Relaxed structures from a DFT study of Mo on Ir's site at the 1/2⟨110⟩ edge dislocation in Ir (Fm-3m)

They can include metastable forms and reference structures, such as a clean host or a free molecule. Learned potentials proposed many of the starting structures, and made any amorphous part.

The defect in the dipole's cell (Ir743Mo), relaxed in PBEsol with the first 502 atoms held:
744
Lattice="42.242 0 0 0.0701 26.5451 2.3458 0 0 9.383" pbc="T T T"
Ir 19.674 1.133 0.743
Ir 2.668 1.22 0.73
Ir 16.853 1.278 0.72
Ir 5.489 1.352 0.706
Ir 8.315 1.439 0.677
Ir 11.181 1.449 0.669
Ir 14.026 1.4 0.69
Ir 28.224 7.383 0.734
Ir 30.926 7.353 0.733
Ir 33.63 7.372 0.733
Ir 36.332 7.435 0.734
Ir 25.526 7.457 0.736
Ir 39.026 7.532 0.736
Ir 22.84 7.565 0.741
Ir 41.702 7.654 0.747
Ir 33.708 0.748 0.805
Ir 36.507 0.834 0.788
Ir 39.303 0.955 0.769
Ir 42.103 1.085 0.75
Ir 20.177 7.7 0.76
Ir 2.107 7.796 0.775
Ir 17.555 7.863 0.803
Ir 4.707 7.96 0.83
Ir 7.276 8.044 0.896
Ir 9.841 8.022 0.949
Ir 12.414 8.031 0.931
Ir 14.977 8.009 0.867
Ir 6.8 3.602 1.431
Ir 9.733 3.622 1.377
Ir 12.665 3.618 1.392
Ir 26.747 3.003 1.547
Ir 23.969 3.109 1.533
Ir 37.836 3.08 1.538
Ir 21.181 3.238 1.515
Ir 40.616 3.198 1.523
Ir 1.162 3.329 1.503
Ir 18.383 3.382 1.49
Ir 3.962 3.468 1.474
Ir 15.565 3.534 1.456
Ir 34.949 9.616 1.505
Ir 37.622 9.698 1.511
Ir 40.283 9.813 1.522
Ir 0.686 9.95 1.541
Ir 40.096 16.521 1.542
Ir 29.52 2.937 1.554
Ir 32.292 2.931 1.555
Ir 35.063 2.984 1.55
Ir 18.97 10.005 1.554
Ir 3.313 10.1 1.57
Ir 5.931 10.223 1.606
Ir 13.737 10.248 1.623
Ir 16.351 10.158 1.589
Ir 8.541 10.271 1.633
Ir 11.137 10.272 1.638
Ir 0.492 16.664 1.564
Ir 3.149 16.787 1.577
Ir 5.818 16.881 1.584
Ir 8.494 16.936 1.588
Ir 11.169 16.945 1.59
Ir 13.844 16.908 1.586
Ir 8.284 5.759 2.011
Ir 11.192 5.761 1.983
Ir 14.15 5.728 2.069
Ir 17.116 5.632 2.23
Ir 5.264 5.703 2.182
Ir 30.916 5.138 2.314
Ir 25.435 5.249 2.306
Ir 28.178 5.171 2.312
Ir 33.652 5.159 2.313
Ir 36.393 5.227 2.308
Ir 39.138 5.327 2.3
Ir 22.684 5.359 2.296
Ir 41.892 5.447 2.288
Ir 19.923 5.49 2.277
Ir 2.424 5.579 2.26
Ir 36.253 11.873 2.282
Ir 38.904 11.98 2.296
Ir 41.544 12.115 2.315
Ir 1.937 12.261 2.339
Ir 38.68 18.671 2.3
Ir 41.312 18.822 2.337
Ir 40.864 25.39 2.347
Ir 1.424 25.523 2.329
Ir 4.221 25.648 2.309
Ir 18.241 25.573 2.321
Ir 7.017 25.749 2.291
Ir 15.44 25.696 2.301
Ir 9.823 25.798 2.282
Ir 12.638 25.779 2.285
Ir 17.726 12.317 2.352
Ir 4.569 12.395 2.368
Ir 15.094 12.433 2.383
Ir 7.204 12.476 2.398
Ir 9.835 12.503 2.415
Ir 12.462 12.49 2.409
Ir 1.739 18.95 2.353
Ir 4.428 19.056 2.357
Ir 7.128 19.131 2.358
Ir 15.235 19.091 2.356
Ir 9.832 19.166 2.358
Ir 12.534 19.152 2.358
Ir 38.052 25.254 2.368
Ir 6.901 1.404 3.036
Ir 12.611 1.437 3.022
Ir 9.741 1.451 3.015
Ir 35.109 0.785 3.143
Ir 37.904 0.892 3.124
Ir 40.702 1.019 3.105
Ir 1.263 1.153 3.086
Ir 18.266 1.205 3.077
Ir 4.078 1.289 3.065
Ir 15.44 1.345 3.052
Ir 26.874 7.415 3.08
Ir 29.575 7.362 3.079
Ir 32.278 7.357 3.079
Ir 34.981 7.399 3.079
Ir 24.181 7.507 3.083
Ir 37.68 7.48 3.08
Ir 21.505 7.63 3.094
Ir 40.367 7.59 3.086
Ir 0.788 7.722 3.104
Ir 18.86 7.777 3.123
Ir 3.413 7.877 3.145
Ir 37.529 14.145 3.074
Ir 40.161 14.284 3.102
Ir 0.554 14.429 3.126
Ir 3.196 14.561 3.144
Ir 16.465 14.604 3.149
Ir 0.226 21.094 3.146
Ir 2.979 21.211 3.135
Ir 5.723 21.307 3.128
Ir 13.938 21.339 3.125
Ir 8.463 21.368 3.123
Ir 11.2 21.38 3.123
Ir 16.264 7.949 3.179
Ir 5.994 8.019 3.209
Ir 13.695 8.034 3.247
Ir 5.849 14.661 3.157
Ir 8.505 14.715 3.168
Ir 11.159 14.723 3.171
Ir 13.813 14.687 3.163
Ir 39.701 20.963 3.17
Ir 8.557 8.041 3.273
Ir 11.129 8.018 3.297
Ir 8.262 3.624 3.741
Ir 11.193 3.619 3.722
Ir 19.783 3.308 3.849
Ir 2.56 3.398 3.836
Ir 5.374 3.54 3.803
Ir 16.979 3.456 3.82
Ir 14.134 3.597 3.773
Ir 33.611 9.59 3.849
Ir 30.906 2.926 3.9
Ir 28.134 2.964 3.897
Ir 33.677 2.951 3.899
Ir 36.449 3.028 3.89
Ir 25.36 3.052 3.886
Ir 39.225 3.137 3.877
Ir 22.576 3.172 3.871
Ir 42.009 3.262 3.859
Ir 36.286 9.652 3.853
Ir 38.954 9.752 3.861
Ir 20.285 9.927 3.886
Ir 41.608 9.879 3.876
Ir 2.001 10.024 3.9
Ir 17.659 10.085 3.916
Ir 4.623 10.17 3.934
Ir 38.783 16.446 3.872
Ir 41.413 16.594 3.9
Ir 1.818 16.728 3.917
Ir 4.482 16.838 3.927
Ir 7.156 16.914 3.933
Ir 9.832 16.946 3.935
Ir 12.507 16.933 3.934
Ir 15.18 16.873 3.929
Ir 40.962 23.214 3.93
Ir 1.507 23.342 3.911
Ir 4.286 23.459 3.897
Ir 7.058 23.548 3.886
Ir 15.374 23.501 3.892
Ir 9.83 23.593 3.882
Ir 12.601 23.575 3.884
Ir 15.043 10.213 3.953
Ir 7.238 10.257 3.968
Ir 9.84 10.274 3.984
Ir 12.435 10.265 3.979
Ir 38.165 23.075 3.957
Ir 9.744 5.763 4.33
Ir 6.777 5.737 4.43
Ir 12.648 5.752 4.35
Ir 15.676 5.691 4.517
Ir 24.061 5.301 4.647
Ir 37.765 5.274 4.65
Ir 21.305 5.423 4.634
Ir 40.514 5.385 4.641
Ir 1.031 5.513 4.623
Ir 3.833 5.646 4.58
Ir 18.526 5.561 4.604
Ir 37.58 11.921 4.634
Ir 5.619 25.703 4.646
Ir 14.04 25.745 4.637
Ir 8.418 25.781 4.63
Ir 11.232 25.798 4.628
Ir 29.547 5.148 4.66
Ir 32.284 5.142 4.66
Ir 26.807 5.205 4.655
Ir 35.022 5.188 4.657
Ir 40.225 12.045 4.651
Ir 0.62 12.187 4.672
Ir 3.253 12.332 4.699
Ir 5.886 12.443 4.729
Ir 16.41 12.382 4.713
Ir 13.778 12.468 4.744
Ir 39.99 18.75 4.668
Ir 0.401 18.888 4.692
Ir 3.081 19.006 4.701
Ir 5.777 19.098 4.703
Ir 13.885 19.127 4.703
Ir 8.48 19.154 4.704
Ir 11.183 19.165 4.704
Ir 36.641 25.188 4.726
Ir 39.46 25.323 4.703
Ir 42.266 25.457 4.684
Ir 2.823 25.587 4.665
Ir 16.84 25.638 4.656
Ir 8.52 12.495 4.755
Ir 11.148 12.501 4.761
Ir 19.675 1.132 5.434
Ir 42.103 1.085 5.442
Ir 2.668 1.22 5.422
Ir 16.853 1.279 5.411
Ir 5.489 1.353 5.398
Ir 8.315 1.439 5.369
Ir 11.181 1.449 5.36
Ir 14.027 1.4 5.381
Ir 28.224 7.383 5.425
Ir 30.926 7.353 5.424
Ir 33.63 7.372 5.425
Ir 36.332 7.435 5.425
Ir 25.526 7.457 5.427
Ir 39.026 7.532 5.428
Ir 22.84 7.565 5.433
Ir 41.702 7.653 5.439
Ir 38.845 14.211 5.434
Ir 33.708 0.748 5.496
Ir 36.507 0.834 5.479
Ir 39.303 0.955 5.46
Ir 20.177 7.7 5.451
Ir 2.107 7.796 5.467
Ir 17.555 7.863 5.494
Ir 4.706 7.96 5.521
Ir 41.478 14.357 5.46
Ir 1.874 14.498 5.481
Ir 4.521 14.617 5.497
Ir 7.177 14.694 5.509
Ir 9.832 14.725 5.517
Ir 12.485 14.711 5.514
Ir 15.139 14.652 5.502
Ir 38.296 20.897 5.538
Ir 41.089 21.03 5.501
Ir 1.604 21.155 5.486
Ir 4.352 21.263 5.477
Ir 7.094 21.343 5.471
Ir 15.309 21.3 5.474
Ir 9.832 21.38 5.468
Ir 12.568 21.366 5.469
Ir 7.276 8.044 5.588
Ir 9.841 8.022 5.641
Ir 12.414 8.031 5.622
Ir 14.977 8.009 5.559
Ir 15.564 3.534 6.148
Ir 6.8 3.602 6.122
Ir 9.733 3.622 6.068
Ir 12.665 3.618 6.084
Ir 29.52 2.937 6.245
Ir 32.292 2.931 6.246
Ir 26.747 3.003 6.238
Ir 35.063 2.984 6.241
Ir 23.969 3.109 6.225
Ir 37.836 3.08 6.229
Ir 21.181 3.238 6.207
Ir 40.616 3.198 6.214
Ir 1.162 3.329 6.194
Ir 18.384 3.381 6.181
Ir 3.962 3.468 6.166
Ir 34.949 9.616 6.197
Ir 37.622 9.698 6.203
Ir 40.283 9.813 6.213
Ir 0.686 9.95 6.232
Ir 18.97 10.005 6.245
Ir 40.096 16.521 6.234
Ir 2.897 23.403 6.249
Ir 16.763 23.449 6.244
Ir 5.673 23.508 6.236
Ir 13.988 23.544 6.232
Ir 8.444 23.577 6.229
Ir 11.215 23.592 6.228
Ir 3.313 10.1 6.262
Ir 5.931 10.223 6.298
Ir 13.737 10.248 6.314
Ir 16.351 10.158 6.28
Ir 8.541 10.271 6.324
Ir 11.137 10.272 6.33
Ir 0.492 16.664 6.256
Ir 3.149 16.787 6.269
Ir 5.818 16.881 6.276
Ir 8.494 16.936 6.28
Ir 11.169 16.945 6.281
Ir 13.844 16.908 6.277
Ir 39.565 23.145 6.288
Ir 0.115 23.28 6.266
Ir 8.284 5.759 6.702
Ir 11.192 5.761 6.675
Ir 14.15 5.728 6.76
Ir 17.116 5.632 6.922
Ir 5.264 5.703 6.873
Ir 30.916 5.138 7.006
Ir 25.435 5.249 6.998
Ir 28.178 5.17 7.004
Ir 33.652 5.159 7.005
Ir 36.393 5.227 7
Ir 39.138 5.327 6.992
Ir 22.684 5.359 6.987
Ir 41.892 5.447 6.98
Ir 19.923 5.49 6.968
Ir 2.424 5.579 6.952
Ir 36.253 11.873 6.973
Ir 38.904 11.98 6.988
Ir 41.544 12.115 7.006
Ir 1.936 12.261 7.031
Ir 17.726 12.317 7.043
Ir 38.68 18.671 6.992
Ir 41.312 18.822 7.029
Ir 1.739 18.95 7.044
Ir 4.428 19.056 7.048
Ir 7.128 19.131 7.049
Ir 15.235 19.091 7.048
Ir 9.832 19.166 7.05
Ir 12.534 19.152 7.049
Ir 40.864 25.39 7.039
Ir 1.424 25.523 7.02
Ir 4.221 25.648 7.001
Ir 18.241 25.573 7.013
Ir 7.017 25.749 6.983
Ir 15.441 25.696 6.992
Ir 9.823 25.798 6.973
Ir 12.638 25.779 6.977
Ir 4.569 12.395 7.059
Ir 15.094 12.433 7.075
Ir 7.204 12.476 7.089
Ir 9.835 12.503 7.106
Ir 12.462 12.49 7.101
Ir 38.052 25.254 7.06
Ir 15.44 1.345 7.743
Ir 6.901 1.405 7.728
Ir 12.611 1.437 7.714
Ir 9.741 1.451 7.706
Ir 35.109 0.785 7.834
Ir 37.904 0.892 7.816
Ir 40.702 1.019 7.797
Ir 1.264 1.153 7.778
Ir 18.266 1.205 7.769
Ir 4.078 1.289 7.756
Ir 26.874 7.415 7.772
Ir 29.575 7.362 7.77
Ir 32.278 7.357 7.77
Ir 34.981 7.399 7.771
Ir 24.181 7.507 7.775
Ir 37.68 7.48 7.772
Ir 21.505 7.63 7.786
Ir 40.367 7.59 7.777
Ir 0.788 7.722 7.796
Ir 18.86 7.777 7.815
Ir 3.413 7.877 7.837
Ir 37.529 14.145 7.766
Ir 40.161 14.284 7.794
Ir 0.554 14.429 7.817
Ir 3.196 14.561 7.835
Ir 16.465 14.604 7.841
Ir 5.849 14.661 7.849
Ir 0.226 21.094 7.838
Ir 2.979 21.211 7.827
Ir 5.723 21.307 7.819
Ir 13.938 21.339 7.817
Ir 8.463 21.368 7.815
Ir 11.2 21.38 7.814
Ir 16.264 7.949 7.87
Ir 5.994 8.019 7.9
Ir 13.695 8.034 7.938
Ir 8.505 14.715 7.86
Ir 11.159 14.723 7.863
Ir 13.813 14.687 7.855
Ir 39.701 20.963 7.862
Ir 8.558 8.041 7.964
Ir 11.129 8.018 7.988
Ir 8.262 3.625 8.433
Ir 11.194 3.619 8.413
Ir 19.783 3.308 8.541
Ir 2.56 3.398 8.527
Ir 5.374 3.54 8.494
Ir 16.979 3.456 8.511
Ir 14.134 3.597 8.465
Ir 33.611 9.59 8.54
Ir 36.286 9.652 8.545
Ir 30.906 2.926 8.592
Ir 28.134 2.964 8.589
Ir 33.677 2.951 8.591
Ir 36.449 3.028 8.582
Ir 25.359 3.052 8.578
Ir 39.225 3.137 8.568
Ir 22.576 3.172 8.562
Ir 42.009 3.262 8.551
Ir 38.954 9.752 8.553
Ir 20.285 9.927 8.577
Ir 41.608 9.879 8.567
Ir 2.001 10.024 8.591
Ir 17.659 10.085 8.608
Ir 4.623 10.17 8.625
Ir 15.043 10.213 8.644
Ir 38.783 16.446 8.564
Ir 41.413 16.594 8.592
Ir 1.818 16.728 8.609
Ir 4.482 16.838 8.619
Ir 7.156 16.914 8.624
Ir 9.832 16.946 8.627
Ir 12.507 16.933 8.625
Ir 15.18 16.873 8.62
Ir 38.165 23.075 8.649
Ir 40.962 23.214 8.622
Ir 1.507 23.342 8.603
Ir 4.286 23.459 8.588
Ir 7.058 23.548 8.577
Ir 15.374 23.501 8.583
Ir 9.83 23.593 8.574
Ir 12.601 23.575 8.575
Ir 7.238 10.257 8.659
Ir 9.84 10.274 8.675
Ir 12.435 10.265 8.671
Ir 9.744 5.764 9.022
Ir 12.648 5.752 9.041
Ir 6.776 5.737 9.122
Ir 15.676 5.691 9.209
Ir 26.807 5.205 9.347
Ir 35.022 5.188 9.348
Ir 24.061 5.301 9.339
Ir 37.765 5.274 9.342
Ir 21.305 5.423 9.326
Ir 40.515 5.385 9.332
Ir 1.031 5.513 9.315
Ir 3.833 5.646 9.271
Ir 18.526 5.561 9.295
Ir 37.58 11.921 9.326
Ir 40.225 12.045 9.342
Ir 16.84 25.638 9.348
Ir 5.619 25.703 9.337
Ir 14.04 25.745 9.329
Ir 8.418 25.781 9.322
Ir 11.232 25.798 9.319
Ir 29.547 5.148 9.351
Ir 32.284 5.142 9.352
Ir 0.62 12.187 9.363
Ir 3.253 12.332 9.39
Ir 5.886 12.443 9.421
Ir 16.41 12.382 9.404
Ir 8.52 12.495 9.446
Ir 13.777 12.468 9.436
Ir 39.99 18.75 9.36
Ir 0.401 18.888 9.384
Ir 3.081 19.006 9.393
Ir 5.777 19.098 9.395
Ir 13.885 19.127 9.395
Ir 8.48 19.154 9.395
Ir 11.183 19.165 9.395
Ir 36.641 25.188 9.417
Ir 39.46 25.323 9.395
Ir 42.266 25.457 9.375
Ir 2.823 25.587 9.356
Ir 11.148 12.501 9.452
Ir 38.845 14.211 10.126
Ir 41.478 14.357 10.152
Ir 1.874 14.498 10.172
Ir 4.521 14.617 10.188
Ir 7.177 14.694 10.201
Ir 9.832 14.725 10.209
Ir 12.485 14.711 10.206
Ir 15.139 14.652 10.194
Ir 38.296 20.897 10.23
Ir 41.089 21.03 10.192
Ir 1.604 21.155 10.178
Ir 4.352 21.263 10.168
Ir 7.094 21.343 10.162
Ir 15.309 21.3 10.166
Ir 9.832 21.38 10.16
Ir 12.568 21.366 10.161
Ir 2.897 23.403 10.941
Ir 16.763 23.449 10.936
Ir 5.673 23.508 10.928
Ir 13.988 23.544 10.924
Ir 8.444 23.577 10.92
Ir 11.215 23.592 10.92
Ir 39.565 23.145 10.979
Ir 0.115 23.28 10.957
Ir 30.903 0.727 0.814
Ir 28.087 0.763 0.806
Ir 25.287 0.859 0.787
Ir 22.488 0.987 0.764
Ir 27.047 16.329 1.448
Ir 29.649 16.263 1.447
Ir 32.246 16.253 1.446
Ir 26.925 9.635 1.505
Ir 29.598 9.582 1.501
Ir 32.273 9.577 1.501
Ir 24.257 9.725 1.513
Ir 21.604 9.852 1.529
Ir 34.854 16.273 1.471
Ir 24.428 16.401 1.508
Ir 37.472 16.372 1.508
Ir 21.807 16.563 1.54
Ir 19.169 16.708 1.565
Ir 16.512 16.827 1.579
Ir 30.953 18.511 2.127
Ir 25.804 18.544 2.232
Ir 28.375 18.496 2.155
Ir 33.527 18.478 2.168
Ir 36.094 18.517 2.239
Ir 28.289 11.825 2.268
Ir 30.941 11.798 2.262
Ir 33.596 11.812 2.269
Ir 25.635 11.897 2.281
Ir 22.989 12.014 2.299
Ir 20.354 12.162 2.321
Ir 23.223 18.707 2.3
Ir 20.588 18.865 2.338
Ir 21.051 25.432 2.343
Ir 17.921 18.993 2.352
Ir 26.696 25.149 2.397
Ir 29.542 25.093 2.428
Ir 32.404 25.076 2.423
Ir 35.232 25.132 2.396
Ir 23.873 25.281 2.366
Ir 29.63 14.033 3.019
Ir 32.259 14.022 3.02
Ir 34.892 14.055 3.041
Ir 26.686 0.805 3.143
Ir 23.888 0.92 3.122
Ir 21.083 1.059 3.1
Ir 27.001 14.061 3.052
Ir 24.37 14.178 3.073
Ir 21.739 14.324 3.104
Ir 19.107 14.478 3.13
Ir 19.437 21.139 3.145
Ir 16.683 21.255 3.133
Ir 29.492 0.737 3.156
Ir 32.309 0.73 3.157
Ir 36.879 20.834 3.233
Ir 25.028 20.856 3.237
Ir 22.211 21.002 3.176
Ir 28.073 20.786 3.418
Ir 33.867 20.767 3.41
Ir 30.961 20.761 3.458
Ir 28.261 9.602 3.848
Ir 30.935 9.574 3.845
Ir 25.739 16.341 3.831
Ir 28.348 16.274 3.799
Ir 30.949 16.254 3.79
Ir 33.549 16.255 3.803
Ir 36.163 16.313 3.835
Ir 25.59 9.674 3.854
Ir 22.929 9.785 3.865
Ir 23.12 16.48 3.87
Ir 20.49 16.638 3.901
Ir 17.843 16.772 3.919
Ir 20.948 23.255 3.928
Ir 18.156 23.39 3.907
Ir 35.337 22.935 3.997
Ir 26.578 22.951 3.995
Ir 23.752 23.107 3.961
Ir 29.518 22.918 4.065
Ir 32.418 22.902 4.06
Ir 27.094 18.504 4.542
Ir 29.674 18.508 4.477
Ir 32.245 18.495 4.485
Ir 34.81 18.481 4.548
Ir 29.615 11.806 4.61
Ir 32.268 11.799 4.61
Ir 34.924 11.837 4.62
Ir 24.31 11.949 4.635
Ir 26.961 11.854 4.621
Ir 24.507 18.616 4.62
Ir 37.383 18.586 4.617
Ir 21.669 12.084 4.654
Ir 19.039 12.24 4.681
Ir 21.908 18.788 4.669
Ir 19.258 18.933 4.692
Ir 16.579 19.047 4.7
Ir 25.286 25.209 4.729
Ir 22.458 25.359 4.701
Ir 19.646 25.503 4.678
Ir 28.108 25.107 4.757
Ir 30.971 25.081 4.776
Ir 33.821 25.092 4.758
Ir 28.317 14.047 5.378
Ir 30.945 14.023 5.362
Ir 33.575 14.032 5.374
Ir 25.682 14.119 5.407
Ir 36.211 14.092 5.403
Ir 23.052 14.245 5.434
Ir 30.901 0.725 5.503
Ir 28.087 0.764 5.497
Ir 25.287 0.858 5.478
Ir 22.487 0.989 5.456
Ir 20.423 14.402 5.464
Ir 17.787 14.545 5.486
Ir 23.621 20.929 5.548
Ir 20.817 21.072 5.501
Ir 18.059 21.2 5.484
Ir 26.546 20.812 5.677
Ir 35.392 20.793 5.666
Ir 29.507 20.766 5.793
Ir 32.398 20.758 5.795
Ir 29.651 16.256 6.141
Ir 32.247 16.251 6.141
Ir 26.925 9.635 6.195
Ir 29.598 9.582 6.192
Ir 32.272 9.58 6.193
Ir 24.258 9.725 6.205
Ir 21.605 9.856 6.221
Ir 27.046 16.295 6.156
Ir 34.854 16.273 6.162
Ir 24.427 16.395 6.2
Ir 37.472 16.372 6.199
Ir 21.807 16.561 6.234
Ir 19.168 16.708 6.256
Ir 16.512 16.827 6.27
Ir 25.17 23.02 6.327
Ir 36.758 23.004 6.319
Ir 22.349 23.18 6.288
Ir 19.551 23.325 6.263
Ir 28.032 22.929 6.371
Ir 30.961 22.91 6.414
Ir 33.89 22.901 6.378
Ir 30.95 18.507 6.816
Ir 25.811 18.523 6.922
Ir 28.374 18.488 6.857
Ir 33.526 18.477 6.859
Ir 36.093 18.518 6.929
Ir 28.287 11.824 6.962
Ir 30.941 11.799 6.954
Ir 33.596 11.812 6.96
Ir 25.636 11.896 6.974
Ir 22.988 12.013 6.99
Ir 20.353 12.16 7.013
Ir 23.226 18.706 6.99
Ir 20.59 18.864 7.027
Ir 17.922 18.993 7.042
Ir 21.052 25.431 7.035
Ir 26.698 25.15 7.092
Ir 29.532 25.087 7.115
Ir 32.402 25.076 7.114
Ir 35.232 25.132 7.087
Ir 23.873 25.28 7.058
Ir 29.637 14.017 7.711
Ir 32.26 14.022 7.712
Ir 27.001 14.085 7.736
Ir 34.893 14.054 7.733
Ir 29.493 0.738 7.849
Ir 32.309 0.73 7.848
Ir 26.686 0.804 7.834
Ir 23.888 0.92 7.813
Ir 21.083 1.059 7.791
Ir 24.36 14.153 7.761
Ir 21.736 14.324 7.796
Ir 19.106 14.476 7.821
Ir 19.438 21.139 7.836
Ir 16.684 21.255 7.824
Ir 36.882 20.833 7.923
Ir 22.21 20.999 7.863
Ir 25.08 20.848 7.954
Ir 28.096 20.779 8.101
Ir 30.959 20.762 8.15
Ir 33.866 20.768 8.101
Ir 28.261 9.603 8.54
Ir 30.935 9.574 8.538
Ir 25.591 9.676 8.546
Ir 28.34 16.296 8.498
Ir 30.945 16.254 8.481
Ir 33.548 16.253 8.494
Ir 36.162 16.313 8.526
Ir 25.743 16.355 8.528
Ir 22.929 9.786 8.558
Ir 23.119 16.475 8.56
Ir 20.489 16.636 8.592
Ir 17.842 16.772 8.61
Ir 23.757 23.096 8.647
Ir 20.95 23.255 8.62
Ir 18.157 23.39 8.599
Ir 35.339 22.935 8.687
Ir 26.604 22.951 8.702
Ir 29.516 22.924 8.755
Ir 32.416 22.904 8.752
Ir 29.65 18.511 9.172
Ir 32.247 18.496 9.18
Ir 34.805 18.481 9.238
Mo 27.07 18.556 9.221
Ir 29.614 11.806 9.303
Ir 32.268 11.8 9.302
Ir 34.924 11.837 9.312
Ir 26.961 11.863 9.312
Ir 24.311 11.95 9.329
Ir 21.67 12.085 9.346
Ir 24.516 18.596 9.317
Ir 37.379 18.587 9.308
Ir 19.039 12.24 9.373
Ir 21.899 18.791 9.359
Ir 19.26 18.932 9.383
Ir 16.583 19.047 9.391
Ir 33.822 25.092 9.449
Ir 25.287 25.208 9.416
Ir 22.463 25.356 9.391
Ir 19.646 25.503 9.369
Ir 28.114 25.111 9.453
Ir 30.974 25.084 9.467
Ir 30.943 14.026 10.054
Ir 33.575 14.033 10.066
Ir 25.686 14.126 10.096
Ir 28.316 14.055 10.067
Ir 36.21 14.092 10.095
Ir 23.055 14.248 10.126
Ir 20.424 14.403 10.155
Ir 17.787 14.545 10.177
Ir 23.609 20.923 10.229
Ir 20.819 21.074 10.195
Ir 18.06 21.2 10.175
Ir 26.598 20.821 10.422
Ir 35.397 20.792 10.354
Ir 29.514 20.771 10.485
Ir 32.403 20.76 10.484
Ir 25.148 23.032 11.01
Ir 36.758 23.004 11.011
Ir 22.348 23.181 10.979
Ir 19.551 23.326 10.954
Ir 28.067 22.936 11.08
Ir 30.961 22.91 11.104
Ir 33.893 22.9 11.068
